Relaxed structures from a DFT study of CCCCC adsorbed on Si-terminated Mo3Si(110)

They can include metastable forms and reference structures, such as a clean host or a free molecule. Learned potentials proposed many of the starting structures, and made any amorphous part.

A slab (C5Mo48Si24), relaxed in rev-vdW-DF2 with the first 32 atoms held:
77
Lattice="11.9807 0 0 -3.9936 11.2955 0 0 0 20" pbc="T T F"
Si 5.99 0 6
Si 9.984 1.412 6
Si 1.997 2.824 6
Si 5.99 4.236 6
Si -1.997 5.648 6
Si 1.997 7.06 6
Si 5.99 8.472 6
Si -1.997 9.884 6
Mo 0.499 0.706 6.865
Mo 3.494 0.706 6.865
Mo -0.499 3.53 6.865
Mo 8.486 3.53 6.865
Mo 4.493 6.354 6.865
Mo 7.488 6.354 6.865
Mo 0.499 9.178 6.865
Mo 3.494 9.178 6.865
Mo 7.987 0.706 7.729
Mo 5.99 2.118 7.729
Mo 3.994 3.53 7.729
Mo 1.997 4.942 7.729
Mo 0 6.354 7.729
Mo -1.997 7.766 7.729
Mo 7.987 9.178 7.729
Mo 5.99 10.589 7.729
Mo 1.498 2.118 8.594
Mo 10.483 2.118 8.594
Mo 6.489 4.942 8.594
Mo 9.485 4.942 8.594
Mo 2.496 7.766 8.594
Mo 5.491 7.766 8.594
Mo -1.498 10.589 8.594
Mo 1.498 10.589 8.594
Si 0.002 0.005 9.419
Si 7.996 2.836 9.433
Si 0.009 4.225 9.43
Si 3.997 5.651 9.419
Si 7.974 7.064 9.43
Si 0.022 8.502 9.45
Si 3.998 1.392 9.463
Si 3.973 9.882 9.463
Mo -1.478 6.381 10.249
Mo 9.446 0.631 10.299
Mo 5.434 3.468 10.3
Mo 2.563 3.612 10.312
Mo 6.545 9.268 10.312
Mo 6.554 0.798 10.36
Mo 1.441 6.304 10.36
Mo -2.524 9.108 10.36
Mo 1.941 0.753 11.092
Mo -0.03 2.129 11.148
Mo 6.011 6.33 11.148
Mo 4.056 7.728 11.091
Mo 9.989 3.546 11.159
Mo 8.001 4.952 11.159
Mo 2.027 9.168 11.213
Mo -0.019 10.615 11.213
Mo -0.491 7.783 12.02
Mo 7.557 2.215 12.076
Mo 0.46 4.913 12.103
Mo 3.547 5.01 12.1
Mo 8.472 7.719 12.103
Mo 7.534 10.662 12.099
Mo 4.314 2.064 12.159
Mo 4.502 10.403 12.159
Si 9.942 1.33 12.694
Si 1.981 2.909 12.693
Si 5.927 4.169 12.694
Si -1.95 5.714 12.698
Si 6.075 8.485 12.692
Si 2.058 6.974 12.834
Si -2.098 9.913 12.835
Si 6.204 0.301 12.946
C 4.328 0.277 13.234
C 2.813 9.821 13.235
C 0.427 9.073 13.407
C 1.846 8.805 13.468
C -0.3 10.321 13.467

A slab (C5Mo48Si24), relaxed in rev-vdW-DF2 with the first 32 atoms held:
77
Lattice="11.9807 0 0 -3.9936 11.2955 0 0 0 20" pbc="T T F"
Si 5.99 0 6
Si 9.984 1.412 6
Si 1.997 2.824 6
Si 5.99 4.236 6
Si -1.997 5.648 6
Si 1.997 7.06 6
Si 5.99 8.472 6
Si -1.997 9.884 6
Mo 0.499 0.706 6.865
Mo 3.494 0.706 6.865
Mo -0.499 3.53 6.865
Mo 8.486 3.53 6.865
Mo 4.493 6.354 6.865
Mo 7.488 6.354 6.865
Mo 0.499 9.178 6.865
Mo 3.494 9.178 6.865
Mo 7.987 0.706 7.729
Mo 5.99 2.118 7.729
Mo 3.994 3.53 7.729
Mo 1.997 4.942 7.729
Mo 0 6.354 7.729
Mo -1.997 7.766 7.729
Mo 7.987 9.178 7.729
Mo 5.99 10.589 7.729
Mo 1.498 2.118 8.594
Mo 10.483 2.118 8.594
Mo 6.489 4.942 8.594
Mo 9.485 4.942 8.594
Mo 2.496 7.766 8.594
Mo 5.491 7.766 8.594
Mo -1.498 10.589 8.594
Mo 1.498 10.589 8.594
Si 4.003 1.404 9.43
Si 7.986 2.834 9.429
Si -0.005 4.239 9.436
Si 4.006 5.671 9.44
Si 7.968 7.055 9.432
Si 0.023 8.479 9.44
Si 7.985 11.282 9.44
Si 3.982 9.867 9.471
Mo 9.455 0.651 10.281
Mo 6.559 0.779 10.347
Mo 5.436 3.464 10.346
Mo 2.539 3.561 10.266
Mo -1.426 6.441 10.312
Mo -2.55 9.089 10.308
Mo 1.459 6.289 10.365
Mo 6.525 9.233 10.375
Mo 1.973 0.702 11.142
Mo 9.992 3.527 11.143
Mo 8.024 4.974 11.11
Mo 3.95 7.772 11.148
Mo -0.041 10.586 11.116
Mo -0.012 2.11 11.165
Mo 5.981 6.301 11.163
Mo 1.958 9.247 11.197
Mo 3.49 4.978 12.006
Mo 4.4 2.057 12.088
Mo 7.569 2.241 12.09
Mo 0.444 4.841 12.095
Mo 8.469 7.711 12.094
Mo -0.45 7.807 12.129
Mo 4.481 10.502 12.14
Mo 7.548 10.665 12.111
Si 9.925 1.346 12.701
Si 2.031 2.871 12.695
Si -1.957 5.706 12.682
Si -2.028 9.816 12.686
Si 5.964 0.301 12.819
Si 6.006 4.116 12.812
Si 1.835 6.87 12.884
Si 6.128 8.496 12.857
C 5.196 5.683 13.16
C 2.564 9.978 13.24
C 3.459 8.975 13.27
C 4.906 7.055 13.362
C 3.542 7.569 13.445

A slab (C5Mo48Si24), relaxed in rev-vdW-DF2 with the first 32 atoms held:
77
Lattice="11.9807 0 0 -3.9936 11.2955 0 0 0 20" pbc="T T F"
Si 5.99 0 6
Si 9.984 1.412 6
Si 1.997 2.824 6
Si 5.99 4.236 6
Si -1.997 5.648 6
Si 1.997 7.06 6
Si 5.99 8.472 6
Si -1.997 9.884 6
Mo 0.499 0.706 6.865
Mo 3.494 0.706 6.865
Mo -0.499 3.53 6.865
Mo 8.486 3.53 6.865
Mo 4.493 6.354 6.865
Mo 7.488 6.354 6.865
Mo 0.499 9.178 6.865
Mo 3.494 9.178 6.865
Mo 7.987 0.706 7.729
Mo 5.99 2.118 7.729
Mo 3.994 3.53 7.729
Mo 1.997 4.942 7.729
Mo 0 6.354 7.729
Mo -1.997 7.766 7.729
Mo 7.987 9.178 7.729
Mo 5.99 10.589 7.729
Mo 1.498 2.118 8.594
Mo 10.483 2.118 8.594
Mo 6.489 4.942 8.594
Mo 9.485 4.942 8.594
Mo 2.496 7.766 8.594
Mo 5.491 7.766 8.594
Mo -1.498 10.589 8.594
Mo 1.498 10.589 8.594
Si 0.009 0.012 9.439
Si 3.994 1.397 9.438
Si 8.007 2.845 9.444
Si -0.014 4.232 9.438
Si 4 5.656 9.385
Si 0.013 8.496 9.444
Si 7.979 7.043 9.455
Si 3.98 9.871 9.455
Mo 9.453 0.631 10.298
Mo 6.564 0.78 10.319
Mo 2.543 3.596 10.293
Mo -1.452 6.448 10.318
Mo -2.556 9.122 10.298
Mo 5.446 3.456 10.352
Mo 1.443 6.287 10.352
Mo 6.55 9.262 10.351
Mo 5.977 6.327 11.07
Mo 3.972 7.744 11.068
Mo 1.993 0.711 11.163
Mo 0.006 2.116 11.163
Mo 9.994 3.505 11.179
Mo 8.019 4.921 11.224
Mo 1.967 9.201 11.225
Mo -0.027 10.591 11.18
Mo 3.541 5.008 11.957
Mo 4.418 2.079 12.11
Mo 7.545 2.166 12.132
Mo 0.488 4.859 12.111
Mo 8.466 7.619 12.14
Mo -0.472 7.836 12.133
Mo 4.362 10.521 12.14
Mo 7.539 10.662 12.134
Si 5.96 0.164 12.696
Si 9.935 1.332 12.698
Si 2.047 2.894 12.706
Si -1.831 5.674 12.696
Si -2.056 9.811 12.698
Si 5.924 4.063 12.84
Si 1.856 6.939 12.841
Si 6.122 8.658 12.845
C 7.178 6.16 12.863
C 3.415 8.82 12.862
C 5.84 5.926 13.335
C 3.641 7.479 13.334
C 5.051 7.141 13.375

A slab (C5Mo48Si24), relaxed in rev-vdW-DF2 with the first 32 atoms held:
77
Lattice="11.9807 0 0 -3.9936 11.2955 0 0 0 20" pbc="T T F"
Si 5.99 0 6
Si 9.984 1.412 6
Si 1.997 2.824 6
Si 5.99 4.236 6
Si -1.997 5.648 6
Si 1.997 7.06 6
Si 5.99 8.472 6
Si -1.997 9.884 6
Mo 0.499 0.706 6.865
Mo 3.494 0.706 6.865
Mo -0.499 3.53 6.865
Mo 8.486 3.53 6.865
Mo 4.493 6.354 6.865
Mo 7.488 6.354 6.865
Mo 0.499 9.178 6.865
Mo 3.494 9.178 6.865
Mo 7.987 0.706 7.729
Mo 5.99 2.118 7.729
Mo 3.994 3.53 7.729
Mo 1.997 4.942 7.729
Mo 0 6.354 7.729
Mo -1.997 7.766 7.729
Mo 7.987 9.178 7.729
Mo 5.99 10.589 7.729
Mo 1.498 2.118 8.594
Mo 10.483 2.118 8.594
Mo 6.489 4.942 8.594
Mo 9.485 4.942 8.594
Mo 2.496 7.766 8.594
Mo 5.491 7.766 8.594
Mo -1.498 10.589 8.594
Mo 1.498 10.589 8.594
Si 7.999 2.826 9.446
Si 0.001 4.222 9.429
Si 4.007 5.676 9.447
Si 7.982 7.059 9.439
Si 0.001 8.487 9.44
Si 3.979 9.864 9.447
Si 7.986 11.294 9.421
Si 3.999 1.393 9.468
Mo 9.438 0.609 10.319
Mo 5.461 3.468 10.28
Mo 2.567 3.601 10.297
Mo 1.442 6.283 10.344
Mo -1.453 6.382 10.282
Mo 6.561 9.253 10.32
Mo 6.544 0.782 10.37
Mo -2.511 9.099 10.377
Mo 1.92 0.757 11.089
Mo -0.038 2.132 11.138
Mo 1.947 9.197 11.079
Mo 9.974 3.536 11.167
Mo 7.998 4.953 11.164
Mo 5.999 6.343 11.169
Mo 4.039 7.793 11.181
Mo -0.069 10.629 11.2
Mo 4.329 2.088 12.15
Mo 7.536 2.163 12.112
Mo 0.447 4.853 12.095
Mo 3.543 4.964 12.07
Mo 8.506 7.699 12.12
Mo -0.433 7.788 12.097
Mo 4.501 10.435 12.099
Mo 7.56 10.669 12.116
Si 9.943 1.325 12.701
Si 1.987 2.899 12.691
Si 5.935 4.159 12.685
Si -1.931 5.702 12.709
Si 6.158 8.512 12.704
Si 2.018 6.909 12.779
C 2.947 8.579 12.939
Si -2.104 9.879 12.862
Si 6.165 0.21 12.954
C 4.24 0.366 13.206
C 0.604 9.277 13.311
C 2.039 9.6 13.324
C -0.331 10.382 13.439
